Relaxed point defects in Zr2WP2O12 (Pbcn)

Each is one defect in a periodic cell, named by the atoms that it adds and removes. Nearby atoms may have rearranged, and its site needn't be the most stable one. Unless it was free, the lattice is the bulk crystal's, which may come from another functional.

O in place of one P atom (O49P7W4Zr8, charge +2, atomic moments summing to 2.5 μB), loosely relaxed in r2SCAN:
68
Lattice="0 9.2302 0 0 0 9.407 12.385 0 0" pbc="T T T"
O 9.656 1.86 0.091
O 8.95 6.462 0.086
O 2.73 7.461 0.061
Zr 1.53 2.174 0.188
Zr 4.608 6.718 0.465
O 8.066 4.231 0.733
O 10.521 8.819 0.678
O 12.045 1.578 0.778
O 6.572 6.242 0.779
P 10.61 1.08 0.98
P 7.984 5.731 1.026
O 11.564 5.826 1.089
O 7.025 1.434 1.265
O 1.251 3.812 1.545
O 4.994 8.585 1.566
O 2.227 0.75 2.064
O 4.058 5.893 2.246
W 0.072 4.917 2.316
O 1.507 9.007 2.26
W 6.12 0.425 2.416
O 10.253 1.303 2.465
O 8.376 5.996 2.487
O 11.331 3.85 3.22
O 7.277 8.64 3.305
O 0.894 6.061 3.41
O 5.184 1.475 3.53
P 4.418 5.715 3.718
O 5.854 6.14 3.968
O 4.182 4.253 4.122
Zr 10.42 2.218 4.242
Zr 7.798 6.783 4.285
O 3.473 6.587 4.566
O 2.424 9.129 4.677
O 8.644 2.811 4.751
O 9.681 7.483 4.778
O 2.318 2.134 4.885
O 1.65 0.98 4.996
Zr 4.528 2.585 5.21
Zr 1.642 7.125 5.189
O 10.586 0.524 5.294
O 12.109 7.809 5.336
O 8.073 5.118 5.445
O 6.388 3.247 5.593
P 10.673 8.253 5.64
O 11.443 3.192 5.797
P 7.838 3.66 5.781
O 7.043 7.895 5.945
O 1.096 5.272 6.052
O 4.993 0.749 6.218
W 12.292 4.287 6.914
O 3.939 3.316 7.018
O 2.159 7.74 7.045
O 10.366 8.042 7.127
W 6.159 8.935 7.083
O 8.319 3.344 7.188
O 11.141 5.34 7.718
O 7.325 0.736 7.934
O 0.808 3.278 8.094
O 5.285 7.908 8.238
P 4.388 3.557 8.465
P 1.772 8.104 8.481
O 1.826 0.407 8.654
O 5.813 3.077 8.672
O 0.358 7.615 8.74
O 4.268 5.044 8.783
Zr 10.761 7.163 8.936
Zr 7.772 2.561 9.023
O 3.444 2.763 9.388

O in place of one P atom (O49P7W4Zr8, charge -2, atomic moments summing to 0.9 μB), loosely relaxed in r2SCAN:
68
Lattice="0 9.2302 0 0 0 9.407 12.385 0 0" pbc="T T T"
O 8.905 6.528 0.077
O 9.688 1.901 0.166
Zr 4.553 6.691 0.442
O 8.057 4.249 0.596
O 10.517 8.856 0.625
Zr 1.793 2.045 0.665
O 6.553 6.236 0.821
O 12.076 1.568 0.953
P 7.976 5.732 0.978
P 10.66 1.086 1.056
O 7.014 1.444 1.211
O 11.483 6.14 1.308
O 1.118 4.05 1.356
O 5.012 8.557 1.443
O 2.763 1.657 2.13
O 4.007 5.915 2.233
W 6.175 0.326 2.321
W 12.324 4.932 2.325
O 10.186 1.196 2.519
O 8.401 5.869 2.452
O 11.105 3.811 3.029
O 7.378 8.471 3.054
O 5.361 1.214 3.619
O 0.815 5.764 3.603
P 4.438 5.607 3.676
O 4.447 4.078 3.825
O 5.865 6.129 3.869
O 0.526 2.059 3.965
O 1.89 8.543 3.967
Zr 7.798 6.679 4.225
Zr 10.729 2.115 4.263
O 8.844 2.706 4.729
O 3.523 6.219 4.697
O 9.59 7.43 4.805
O 1.302 1.456 4.902
O 2.455 2.141 5.058
Zr 4.482 2.491 5.053
Zr 1.656 7.155 5.087
O 10.682 0.379 5.322
O 8.021 4.977 5.334
O 6.5 2.967 5.427
O 11.972 7.464 5.529
P 7.902 3.48 5.655
P 10.633 8.119 5.709
O 6.97 7.908 5.803
O 11.351 3.284 5.863
O 4.946 0.738 6.288
O 1.169 5.177 6.376
O 4.196 3.507 6.771
O 2.208 7.976 6.95
W 6.158 8.91 7.035
O 8.342 3.266 7.112
W 12.284 4.216 7.106
O 10.169 7.994 7.168
O 7.367 0.674 7.889
O 11.152 5.301 8.023
O 0.663 3.086 8.188
O 5.346 7.847 8.195
P 4.487 3.59 8.277
P 1.801 8.152 8.402
O 5.888 3.026 8.542
O 0.367 7.643 8.607
O 4.481 5.071 8.668
O 1.916 0.357 8.838
Zr 7.839 2.531 8.955
Zr 10.813 7.159 8.957
O 3.452 2.845 9.055
O 2.72 7.286 9.298

O in place of one P atom (O49P7W4Zr8, charge -4, atomic moments summing to 0.8 μB), loosely relaxed in r2SCAN:
68
Lattice="0 9.2302 0 0 0 9.407 12.385 0 0" pbc="T T T"
O 9 6.551 0.118
O 9.653 1.745 0.172
Zr 4.587 6.87 0.362
Zr 1.748 2.153 0.549
O 10.737 8.772 0.637
O 8.163 4.304 0.676
O 6.6 6.286 0.744
O 12.061 1.674 0.843
P 10.715 1.024 1.048
P 8.014 5.798 0.993
O 7.058 1.623 1.333
O 11.493 5.801 1.277
O 5.136 8.683 1.35
O 1.331 4.088 1.788
O 2.64 1.391 1.89
O 4.003 6.124 2.149
W 6.182 0.464 2.369
O 10.286 1.117 2.517
O 8.343 5.991 2.486
W 0.11 5.046 2.635
O 0.981 6.669 2.978
O 11.339 3.681 3.112
O 7.366 8.611 3.142
O 5.167 1.278 3.56
P 4.339 5.844 3.625
O 4.379 4.35 3.858
O 5.733 6.43 3.894
O 0.271 0.811 4.088
O 1.293 9.211 4.143
Zr 10.922 2.022 4.329
Zr 7.716 6.732 4.275
O 3.336 6.562 4.51
O 0.276 5.158 4.672
O 9.125 2.908 4.796
O 9.52 7.327 4.942
Zr 1.333 6.956 5.029
Zr 4.239 2.637 5.083
O 2.461 2.591 5.266
O 7.846 4.984 5.302
O 6.703 2.733 5.357
O 10.214 0.405 5.527
P 7.974 3.466 5.638
O 11.87 7.728 5.55
O 6.997 8.1 5.767
P 10.453 8.167 5.846
O 11.766 2.993 5.861
O 4.852 0.826 6.327
O 1.613 5.584 6.618
O 2.069 8.171 6.698
O 4.504 3.722 6.826
W 0.245 4.377 6.766
W 6.159 9.08 6.996
O 8.37 3.372 7.146
O 10.131 7.889 7.316
O 11.362 5.356 7.614
O 7.321 0.831 7.933
O 0.887 3.443 8.089
O 5.457 7.898 8.107
P 1.788 8.315 8.182
P 4.57 3.701 8.332
O 1.725 0.538 8.585
O 0.464 7.609 8.559
O 5.953 3.19 8.759
O 4.436 5.161 8.796
Zr 7.895 2.611 8.988
O 3.503 2.886 9
Zr 10.985 6.996 9.019
O 2.875 7.602 9.032

O in place of one W atom (O49P8W3Zr8, charge +2), loosely relaxed in r2SCAN:
68
Lattice="0 9.2302 0 0 0 9.407 12.385 0 0" pbc="T T T"
O 9.632 1.888 0.104
Zr 1.611 2.086 0.399
O 9.13 6.33 0.44
Zr 4.649 6.676 0.373
O 6.716 6.317 0.614
O 12.027 1.698 0.735
O 7.957 4.119 0.717
O 10.59 8.901 0.683
P 10.622 1.169 1.002
O 10.398 6.037 1.134
O 7.013 1.25 1.169
O 0.953 4.336 1.152
P 7.888 5.55 1.15
O 4.968 8.424 1.594
O 12.363 4.692 1.931
O 4.262 5.642 2.089
O 2.013 1.507 2.302
W 6.156 0.264 2.373
O 10.267 1.413 2.48
O 8.103 5.681 2.632
O 11.893 3.817 2.714
O 7.338 8.469 3.226
O 5.3 1.324 3.515
P 4.463 5.551 3.58
O 1.961 5.962 3.719
P 1.708 1.148 3.765
O 1.852 8.869 3.993
O 0.272 1.531 4.103
O 4.34 4.136 4.05
O 5.666 6.288 4.088
O 3.272 6.405 4.264
Zr 10.708 2.02 4.365
Zr 7.714 6.679 4.37
O 2.672 1.882 4.681
O 8.914 2.869 4.769
O 9.592 7.34 4.8
Zr 4.562 2.454 5.184
Zr 1.473 7.292 5.21
O 10.33 0.407 5.447
O 6.537 2.942 5.512
O 7.915 5.027 5.49
O 11.931 7.718 5.479
P 7.922 3.521 5.745
P 10.475 8.139 5.732
O 11.476 3.436 5.752
O 7.035 7.81 5.974
O 4.986 0.645 6.213
O 1.146 5.436 6.289
O 3.965 3.269 6.954
W 12.376 4.316 7.025
O 2.282 8.002 6.95
W 6.19 8.904 7.079
O 8.356 3.27 7.191
O 10.115 7.898 7.198
O 7.431 0.663 7.863
O 11.276 5.343 7.978
O 0.848 3.189 8.114
O 5.315 7.932 8.265
P 4.411 3.533 8.392
P 1.901 8.159 8.422
O 5.774 2.902 8.631
O 4.482 5.042 8.622
O 0.452 7.681 8.627
O 1.989 0.403 8.809
Zr 10.932 7.26 8.948
Zr 7.753 2.446 8.958
O 2.781 7.325 9.329
O 3.394 2.938 9.378

O in place of one W atom (O49P8W3Zr8, charge -2), loosely relaxed in r2SCAN:
68
Lattice="0 9.2302 0 0 0 9.407 12.385 0 0" pbc="T T T"
O 9.608 1.812 0.088
Zr 1.48 2.06 0.457
Zr 4.499 6.709 0.495
O 8.039 4.228 0.638
O 11.964 1.428 0.796
O 6.452 6.139 0.818
O 10.356 8.75 0.764
P 7.919 5.737 0.935
O 11.339 5.79 0.917
P 10.517 0.993 1.025
O 7.04 1.392 1.186
O 5.016 8.562 1.533
O 0.906 3.814 1.781
O 2.226 1.344 2.216
O 12.326 4.523 2.333
O 4.004 5.96 2.318
W 6.19 0.368 2.362
O 8.369 5.97 2.391
O 10.134 1.305 2.481
O 11.34 3.8 2.847
O 7.371 8.58 3.204
O 5.33 1.412 3.514
P 1.842 1.029 3.672
O 1.048 5.8 3.79
P 4.461 5.751 3.775
O 0.396 1.472 3.894
O 5.929 6.156 3.874
O 1.995 8.787 3.936
O 4.35 4.247 4.094
Zr 10.87 2.068 4.228
Zr 7.877 6.713 4.219
O 2.753 1.844 4.609
O 9.009 2.826 4.776
O 3.657 6.56 4.758
O 9.651 7.459 4.794
Zr 1.585 7.022 5.023
Zr 4.572 2.556 5.161
O 10.528 0.468 5.357
O 6.593 3.016 5.44
O 8.077 5.039 5.364
O 12.035 7.72 5.498
O 11.726 3.3 5.713
P 8.006 3.545 5.673
P 10.623 8.197 5.753
O 7.021 7.843 5.876
O 5.008 0.696 6.222
O 1.313 5.344 6.495
O 4.017 3.322 6.969
W 12.378 4.319 7.037
O 2.22 7.999 6.953
W 6.175 8.872 7.052
O 8.361 3.325 7.154
O 10.18 8.035 7.182
O 11.07 5.355 7.598
O 7.333 0.712 7.872
O 5.34 7.857 8.251
O 0.637 3.288 8.365
P 1.759 8.183 8.37
P 4.358 3.548 8.452
O 0.345 7.705 8.62
O 1.837 0.461 8.747
O 5.773 3.032 8.702
O 4.275 5.044 8.753
Zr 7.795 2.552 8.958
Zr 10.794 7.006 9.072
O 3.348 2.828 9.339
O 8.731 6.53 9.35
O 2.722 7.467 9.353

O in place of one W atom (O49P8W3Zr8, charge -4), loosely relaxed in r2SCAN:
68
Lattice="0 9.2302 0 0 0 9.407 12.385 0 0" pbc="T T T"
Zr 1.378 2.211 0.059
O 9.546 1.68 0.195
Zr 4.558 6.676 0.553
O 11.936 1.56 0.739
O 8.062 4.22 0.694
O 10.556 8.689 0.757
O 6.531 6.175 0.876
P 7.985 5.733 0.989
P 10.591 0.938 1.096
O 7.009 1.392 1.205
O 11.095 5.673 1.302
O 5.02 8.564 1.604
O 2.048 1.615 2.096
W 6.208 0.372 2.413
O 4.093 5.993 2.386
O 8.444 5.992 2.435
O 10.243 1.174 2.557
O 11.541 5.1 2.553
O 10.825 3.866 2.85
O 7.4 8.565 3.221
P 1.769 1.183 3.528
O 5.412 1.444 3.584
O 1.368 5.858 3.722
O 1.889 8.917 3.768
O 0.394 1.694 3.95
P 4.523 5.83 3.857
O 6.024 6.125 3.921
O 4.316 4.348 4.214
Zr 10.89 2.369 4.273
Zr 7.959 6.721 4.283
O 2.81 1.885 4.469
O 8.836 2.699 4.788
O 3.794 6.754 4.799
Zr 1.615 7.106 4.963
O 9.629 7.553 4.95
Zr 4.518 2.598 5.183
O 8.158 5.023 5.391
O 12.054 7.757 5.441
O 10.573 0.563 5.506
O 6.509 3.137 5.537
P 7.973 3.529 5.706
O 11.514 3.484 5.837
P 10.696 8.308 5.834
O 6.987 7.839 5.901
O 5.003 0.728 6.268
O 1.309 5.198 6.46
O 4.03 3.36 6.996
O 2.201 7.852 7.03
W 6.163 8.88 7.082
O 8.36 3.311 7.185
W 0.186 4.127 7.286
O 10.381 7.981 7.297
O 0.805 2.349 7.467
O 7.359 0.689 7.885
O 11.179 5.192 7.895
O 5.363 7.865 8.304
P 4.421 3.495 8.478
P 1.798 8.065 8.459
O 5.853 2.991 8.654
O 0.423 7.488 8.795
O 1.875 0.296 8.86
O 4.375 4.978 8.859
Zr 7.856 2.529 8.99
O 0.866 4.12 9.114
Zr 10.893 6.841 9.113
O 3.462 2.702 9.331
O 8.8 6.499 9.377
O 2.797 7.324 9.399

O in place of one W atom (O49P8W3Zr8, charge -6), loosely relaxed in r2SCAN:
68
Lattice="0 9.2302 0 0 0 9.407 12.385 0 0" pbc="T T T"
O 9.593 1.819 0.006
O 8.126 4.29 0.429
Zr 4.413 6.648 0.45
Zr 1.627 2.409 0.47
O 6.407 6.082 0.635
O 11.97 1.842 0.71
O 10.627 8.927 0.731
P 7.889 5.768 0.818
P 10.643 1.187 0.978
O 7.021 1.538 1.132
O 11.249 6.026 1.16
O 1.895 3.983 1.279
O 5.047 8.652 1.277
W 6.147 0.428 2.222
O 2.113 1.142 2.166
O 8.224 5.911 2.308
O 4.082 6.273 2.337
O 10.187 1.517 2.405
O 7.283 8.578 3.051
O 5.249 1.422 3.396
P 1.751 0.924 3.617
O 2.4 5.732 3.84
O 0.334 1.399 3.908
P 4.05 5.906 3.894
O 5.781 6.158 3.915
O 11.395 3.978 4.017
O 1.902 8.695 3.992
Zr 7.639 6.628 4.138
O 4.291 4.339 4.154
Zr 10.829 2.093 4.338
O 2.7 1.777 4.516
O 8.772 2.638 4.57
O 9.532 7.284 4.69
O 12.269 4.694 4.921
Zr 4.448 2.607 5.051
O 3.896 6.903 5.095
O 10.419 0.285 5.242
O 7.997 4.921 5.248
Zr 1.642 6.949 5.193
O 11.978 7.56 5.26
O 6.471 2.942 5.407
P 7.909 3.425 5.528
P 10.554 8.021 5.6
O 6.996 7.911 5.791
O 4.911 0.705 6.161
O 11.335 2.796 6.239
O 1.272 5.485 6.593
O 4.011 3.362 6.88
W 12.32 4.226 6.899
O 2.214 8.073 6.863
O 8.381 3.19 6.976
O 10.2 7.803 7.047
W 6.057 8.849 6.972
O 11.139 5.171 7.832
O 7.182 0.676 7.877
O 0.964 3.236 7.994
O 5.258 7.75 8.11
P 1.758 8.272 8.312
O 5.948 3.223 8.429
P 4.439 3.48 8.357
O 0.368 7.7 8.513
O 1.864 0.482 8.689
Zr 7.848 2.559 8.821
O 4.177 4.921 8.801
Zr 10.875 7.02 9.139
O 3.73 2.462 9.198
O 2.716 7.441 9.23
O 8.708 6.68 9.347

O in place of one W atom (O49P8W3Zr8, charge +3, atomic moments summing to 2.6 μB), loosely relaxed in r2SCAN:
68
Lattice="0 9.2302 0 0 0 9.407 12.385 0 0" pbc="T T T"
O 9.65 1.85 0.041
Zr 4.596 6.694 0.326
O 9.165 6.286 0.433
Zr 1.575 2.188 0.538
O 6.701 6.261 0.525
O 10.49 8.821 0.613
O 12.029 1.547 0.724
O 8.014 4.081 0.738
P 10.597 1.099 0.965
O 7.067 1.18 1.134
O 10.317 6.054 1.097
P 7.802 5.487 1.158
O 5.019 8.366 1.601
O 0.995 3.891 1.811
O 4.308 5.607 2.064
O 2.155 1.316 2.283
O 12.347 4.569 2.331
W 6.168 0.267 2.365
O 10.198 1.287 2.428
O 8.043 5.712 2.611
O 11.343 3.845 2.848
O 7.304 8.504 3.321
O 5.285 1.383 3.421
P 4.56 5.495 3.53
O 2.039 6.119 3.557
P 1.768 1.115 3.747
O 0.334 1.548 3.994
O 4.372 4.125 4.061
O 5.655 6.319 4.104
O 1.888 8.837 4.094
Zr 10.788 2.182 4.163
O 3.195 6.318 4.224
Zr 7.754 6.705 4.398
O 2.713 1.869 4.669
O 8.976 2.902 4.744
O 9.634 7.405 4.727
Zr 4.608 2.404 5.187
O 10.387 0.512 5.28
Zr 1.456 7.369 5.372
O 6.581 2.912 5.476
O 7.925 5.022 5.459
O 11.943 7.792 5.522
P 10.477 8.284 5.626
P 7.962 3.509 5.716
O 11.535 3.365 5.859
O 5.031 0.527 6.049
O 7.094 7.687 6.079
O 1.156 5.432 6.162
O 4.036 3.19 6.973
W 0.007 4.355 7.041
O 2.323 8.081 7.014
W 6.18 8.852 7.045
O 10.067 8.078 7.102
O 8.366 3.27 7.175
O 7.371 0.667 7.821
O 11.248 5.435 7.922
O 0.845 3.355 8.231
O 5.231 7.959 8.243
P 4.407 3.525 8.422
P 1.901 8.289 8.487
O 4.405 5.054 8.595
O 0.431 7.808 8.575
O 5.797 2.974 8.719
Zr 10.929 7.358 8.737
O 1.997 0.518 8.836
Zr 7.764 2.414 8.925
O 3.388 2.939 9.399
O 2.72 7.401 9.399

O in place of one W atom (O49P8W3Zr8, charge +1, atomic moments summing to 0.9 μB), loosely relaxed in r2SCAN:
68
Lattice="0 9.2302 0 0 0 9.407 12.385 0 0" pbc="T T T"
O 9.643 1.887 0.067
O 9.018 6.478 0.408
Zr 4.587 6.701 0.37
Zr 1.557 2.148 0.521
O 6.63 6.262 0.578
O 10.537 8.868 0.571
O 8.042 4.172 0.653
O 12.007 1.615 0.804
P 10.584 1.111 0.98
O 10.325 6.023 0.982
P 7.868 5.592 1.101
O 7.077 1.338 1.202
O 5.042 8.498 1.484
O 1.024 3.845 1.825
O 4.261 5.776 2.147
O 12.316 4.518 2.231
W 6.193 0.306 2.349
O 2.204 1.282 2.259
O 10.165 1.251 2.447
O 8.05 5.709 2.593
O 11.349 3.805 2.824
O 7.34 8.481 3.206
O 5.305 1.33 3.493
P 4.494 5.589 3.624
P 1.801 1.099 3.724
O 2.013 5.956 3.785
O 0.363 1.548 3.925
O 4.414 4.138 3.995
O 1.896 8.848 4.104
Zr 10.825 2.137 4.173
O 5.707 6.301 4.153
Zr 7.764 6.693 4.348
O 3.315 6.356 4.407
O 2.729 1.891 4.64
O 8.998 2.875 4.733
O 9.614 7.43 4.718
Zr 4.606 2.476 5.159
O 10.482 0.473 5.315
Zr 1.486 7.257 5.269
O 6.601 2.949 5.457
O 8.002 5.031 5.46
O 11.944 7.68 5.473
P 7.996 3.515 5.695
P 10.512 8.224 5.655
O 11.604 3.33 5.789
O 7.11 7.842 5.968
O 5.012 0.641 6.164
O 1.166 5.425 6.364
O 4.024 3.272 6.942
O 2.276 8.028 6.996
W 12.357 4.315 7.067
O 10.092 8.006 7.11
W 6.178 8.88 7.052
O 8.397 3.251 7.152
O 11.133 5.368 7.811
O 7.33 0.666 7.93
O 5.257 7.854 8.162
O 0.768 3.309 8.294
P 4.39 3.536 8.409
P 1.838 8.215 8.45
O 0.42 7.628 8.611
O 5.796 3.01 8.671
O 4.335 5.047 8.658
O 1.835 0.46 8.804
Zr 10.873 7.24 8.844
Zr 7.781 2.493 8.942
O 3.39 2.859 9.347
O 2.744 7.436 9.391

O in place of one W atom (O49P8W3Zr8, charge -1, atomic moments summing to 0.8 μB), loosely relaxed in r2SCAN:
68
Lattice="0 9.2302 0 0 0 9.407 12.385 0 0" pbc="T T T"
O 9.578 1.769 0.083
Zr 1.457 2.077 0.41
Zr 4.547 6.711 0.514
O 8.054 4.212 0.675
O 10.401 8.713 0.702
O 11.945 1.436 0.752
O 6.48 6.138 0.841
P 10.512 0.96 0.991
P 7.945 5.72 0.962
O 11.346 5.817 0.986
O 7.049 1.405 1.218
O 5.053 8.556 1.558
O 0.845 3.829 1.666
O 2.185 1.385 2.198
O 12.208 4.45 2.232
O 3.98 5.99 2.343
W 6.208 0.38 2.395
O 8.404 5.987 2.408
O 10.13 1.198 2.464
O 11.218 3.666 2.641
O 7.402 8.605 3.244
O 5.322 1.425 3.528
P 1.808 1.096 3.654
P 4.475 5.791 3.787
O 0.358 1.5 3.883
O 5.945 6.179 3.862
O 1.97 8.832 3.925
O 1.097 5.673 4.014
Zr 10.797 2.041 4.193
O 4.326 4.305 4.153
Zr 7.896 6.731 4.241
O 2.722 1.882 4.601
O 8.965 2.802 4.77
O 3.684 6.653 4.759
O 9.717 7.417 4.824
Zr 1.696 7.208 5.147
Zr 4.569 2.574 5.171
O 10.516 0.465 5.384
O 8.082 5.039 5.359
O 6.568 3.039 5.465
O 12.106 7.783 5.502
O 11.659 3.345 5.635
P 7.99 3.548 5.684
P 10.666 8.198 5.755
O 7.031 7.846 5.892
O 4.983 0.687 6.211
O 1.308 5.364 6.354
W 0.007 4.316 6.945
O 4.014 3.327 6.983
O 2.243 7.962 7.004
W 6.157 8.873 7.051
O 8.357 3.327 7.16
O 10.261 8.006 7.205
O 11.121 5.343 7.613
O 7.301 0.718 7.878
O 0.679 3.258 8.226
O 5.319 7.857 8.249
P 1.768 8.151 8.439
P 4.353 3.553 8.466
O 0.361 7.644 8.633
O 5.759 3.024 8.729
O 1.835 0.428 8.759
O 4.285 5.047 8.779
Zr 7.778 2.548 8.966
Zr 10.788 6.993 9.028
O 3.324 2.839 9.34
O 8.768 6.49 9.355
O 2.728 7.44 9.4

O in place of one W atom (O49P8W3Zr8, charge -3, atomic moments summing to 0.9 μB), loosely relaxed in r2SCAN:
68
Lattice="0 9.2302 0 0 0 9.407 12.385 0 0" pbc="T T T"
O 8.862 6.507 0.03
Zr 1.409 2.202 0.083
O 9.557 1.689 0.227
Zr 4.568 6.677 0.532
O 11.953 1.574 0.736
O 8.069 4.225 0.68
O 10.569 8.706 0.785
O 6.56 6.199 0.86
P 7.998 5.728 1.002
P 10.61 0.965 1.121
O 7.004 1.374 1.186
O 11.092 5.578 1.338
O 5.012 8.549 1.609
O 2.043 1.626 2.108
W 6.212 0.355 2.401
O 4.091 5.96 2.351
O 11.368 5.073 2.548
O 8.443 5.954 2.46
O 10.297 1.22 2.591
O 10.777 3.859 2.717
O 7.414 8.551 3.207
P 1.778 1.182 3.536
O 5.424 1.422 3.579
O 1.229 5.862 3.728
P 4.508 5.802 3.823
O 1.852 8.914 3.764
O 6.001 6.125 3.912
O 0.405 1.717 3.981
O 4.324 4.32 4.177
Zr 7.922 6.718 4.284
Zr 10.904 2.266 4.407
O 2.82 1.862 4.479
O 8.88 2.742 4.777
O 3.754 6.717 4.752
Zr 1.625 7.109 4.946
O 9.64 7.552 4.937
Zr 4.542 2.586 5.171
O 8.156 5.039 5.41
O 10.58 0.55 5.532
O 6.538 3.125 5.518
O 12.059 7.749 5.501
P 7.989 3.54 5.708
P 10.689 8.278 5.82
O 11.478 3.489 5.876
O 6.993 7.834 5.903
O 5.018 0.729 6.267
O 1.326 5.185 6.479
O 4.053 3.363 6.975
O 2.195 7.851 7.025
W 6.178 8.887 7.082
O 8.38 3.302 7.181
W 0.194 4.152 7.315
O 10.328 8.002 7.294
O 0.825 2.385 7.479
O 7.39 0.685 7.875
O 11.185 5.256 7.927
O 5.363 7.886 8.305
P 4.435 3.506 8.457
P 1.808 8.07 8.454
O 5.86 2.99 8.644
O 4.4 4.992 8.825
O 0.409 7.513 8.787
O 1.885 0.298 8.862
Zr 7.857 2.526 8.989
Zr 10.869 6.954 8.997
O 0.834 4.127 9.141
O 3.46 2.73 9.313
O 2.781 7.312 9.398

O in place of one W atom (O49P8W3Zr8, charge -5, atomic moments summing to 0.8 μB), loosely relaxed in r2SCAN:
68
Lattice="0 9.2302 0 0 0 9.407 12.385 0 0" pbc="T T T"
O 9.608 1.822 0.014
Zr 1.61 2.386 0.531
O 8.142 4.294 0.46
Zr 4.442 6.681 0.454
O 6.415 6.074 0.631
O 11.986 1.719 0.732
P 7.899 5.78 0.81
O 10.543 8.88 0.755
P 10.623 1.142 0.979
O 11.194 5.928 1.101
O 7.044 1.541 1.163
O 5.079 8.655 1.301
O 1.697 3.948 1.395
O 2.194 1.143 2.189
W 6.159 0.442 2.254
O 8.241 5.964 2.295
O 4.089 6.25 2.325
O 10.182 1.485 2.417
O 7.302 8.618 3.109
O 5.231 1.438 3.402
P 1.782 0.979 3.63
O 0.347 1.477 3.849
O 11.351 4.057 3.823
O 2.408 5.749 3.836
P 4.068 5.912 3.882
O 5.792 6.165 3.901
O 1.874 8.755 4.041
Zr 7.639 6.641 4.128
O 4.303 4.356 4.181
Zr 10.811 1.943 4.341
O 2.69 1.829 4.555
O 8.869 2.679 4.629
O 11.981 4.817 4.705
O 9.587 7.211 4.667
Zr 4.482 2.621 5.07
O 3.919 6.939 5.058
O 10.462 0.201 5.221
O 8 4.935 5.247
Zr 1.708 7.005 5.18
O 12.017 7.498 5.289
O 6.526 2.914 5.391
P 7.941 3.449 5.555
P 10.582 7.922 5.599
O 7.034 7.919 5.803
O 11.431 2.78 6.107
O 4.931 0.71 6.156
O 1.266 5.345 6.387
O 4.036 3.365 6.901
W 12.325 4.205 6.883
O 2.229 7.979 6.924
O 8.388 3.233 7.012
O 10.207 7.756 7.041
W 6.085 8.866 6.973
O 11.129 5.176 7.734
O 7.204 0.702 7.878
O 0.862 3.286 8.083
O 5.271 7.779 8.112
P 4.423 3.514 8.386
P 1.749 8.262 8.354
O 5.924 3.23 8.499
O 1.824 0.492 8.646
O 0.366 7.667 8.559
O 4.154 4.966 8.788
Zr 7.841 2.575 8.856
Zr 10.846 7.016 9.14
O 3.666 2.536 9.233
O 8.694 6.678 9.304
O 2.715 7.489 9.309

Zr in place of one O atom (O47P8W4Zr9, charge +2), loosely relaxed in r2SCAN:
68
Lattice="0 9.2302 0 0 0 9.407 12.385 0 0" pbc="T T T"
O 9.623 1.845 0.118
O 8.925 6.435 0.088
Zr 1.686 2.014 0.468
Zr 4.55 6.632 0.455
O 12.046 1.696 0.649
O 8.028 4.184 0.648
O 10.598 8.855 0.621
O 6.527 6.2 0.722
P 10.671 1.113 0.942
P 7.936 5.674 0.979
O 1.353 4.175 1.122
O 6.982 1.313 1.21
O 11.505 6.095 1.292
O 4.861 8.559 1.443
W 0.254 5.054 2.161
W 6.005 0.34 2.333
O 4.03 5.882 2.302
O 1.953 1.483 2.4
O 10.399 1.316 2.452
O 8.281 5.901 2.459
O 11.871 3.757 3.217
O 7.054 8.468 3.252
O 5.085 1.448 3.418
O 1.208 5.865 3.524
P 1.39 1.208 3.829
P 4.316 5.689 3.791
O 5.804 5.79 4.067
O 3.751 4.282 4.219
O 1.743 8.993 4.213
Zr 10.843 2.035 4.262
Zr 7.717 6.645 4.27
O 3.558 6.721 4.634
Zr 1.242 3.925 4.669
O 9.552 7.464 4.725
O 2.384 2.14 4.761
O 9.016 2.73 4.768
Zr 4.626 2.518 5.149
Zr 1.679 7.257 5.229
O 10.803 0.329 5.275
O 6.568 3.053 5.312
O 8.164 4.985 5.373
O 11.984 7.361 5.353
P 10.643 8.053 5.61
O 11.817 3.229 5.743
P 8.009 3.499 5.659
O 6.926 7.753 5.924
O 4.959 0.7 6.14
O 1.383 5.362 6.247
O 4.009 3.275 6.94
O 2.19 8.007 7.017
W 6.077 8.84 7.043
O 8.307 3.193 7.12
O 10.257 7.923 7.086
W 0.146 4.237 7.176
O 7.266 0.611 7.895
O 11.28 5.292 7.9
O 1.047 3.087 8.134
O 5.168 7.846 8.197
P 4.42 3.48 8.411
P 1.76 8.064 8.491
O 5.852 3.017 8.583
O 0.322 7.604 8.605
O 4.28 4.954 8.76
O 1.908 0.286 8.945
Zr 10.727 7.157 8.918
Zr 7.77 2.476 8.975
O 3.533 2.649 9.339
O 2.637 7.188 9.37
